Relaxed structures from a DFT study of a free-standing 1.88 nm thick (110) film of CoSi2 (Fm-3m); 10 atomic layers

They can include metastable forms, forms that only their symmetry keeps from distorting, and reference structures, such as a clean host or a free molecule. Many lattices were held, and may come from another functional.

A film (10 Co and 20 Si atoms), relaxed in PBEsol:
30
Lattice="3.757 0 0 0 5.3132 0 0 0 31.9" pbc="T T F"
Co 1.878 2.657 7.484
Si 0 1.342 7.565
Si 0 3.971 7.565
Co 0 0 9.394
Si 1.878 1.338 9.361
Si 1.878 3.975 9.361
Co 1.878 2.657 11.244
Si 0 1.338 11.264
Si 0 3.976 11.264
Co 0 0 13.127
Si 1.878 1.329 13.131
Si 1.878 3.985 13.131
Si 0 1.326 15.013
Co 1.878 2.657 15.01
Si 0 3.987 15.013
Co 0 0 16.89
Si 1.878 1.331 16.887
Si 1.878 3.983 16.887
Si 0 1.328 18.769
Co 1.878 2.657 18.773
Si 0 3.985 18.769
Si 1.878 1.319 20.636
Si 1.878 3.994 20.636
Co 0 0 20.656
Si 0 1.319 22.539
Co 1.878 2.657 22.506
Si 0 3.994 22.539
Si 1.878 1.314 24.335
Si 1.878 3.999 24.335
Co 0 0 24.416

A film (10 Co and 20 Si atoms), relaxed in r2SCAN:
30
Lattice="3.757 0 0 0 5.3132 0 0 0 31.9" pbc="T T F"
Co 1.878 2.657 7.476
Si 0 1.342 7.572
Si 0 3.971 7.572
Co 0 0 9.393
Si 1.878 1.339 9.358
Si 1.878 3.975 9.358
Co 1.878 2.657 11.241
Si 0 1.338 11.267
Si 0 3.975 11.267
Co 0 0 13.127
Si 1.878 1.328 13.132
Si 1.878 3.985 13.132
Si 0 1.328 15.014
Co 1.878 2.657 15.011
Si 0 3.985 15.014
Co 0 0 16.889
Si 1.878 1.328 16.886
Si 1.878 3.985 16.886
Si 0 1.329 18.768
Co 1.878 2.657 18.773
Si 0 3.984 18.768
Si 1.878 1.318 20.633
Si 1.878 3.995 20.633
Co 0 0 20.659
Si 0 1.318 22.542
Co 1.878 2.657 22.507
Si 0 3.995 22.542
Si 1.878 1.315 24.328
Si 1.878 3.999 24.328
Co 0 0 24.424
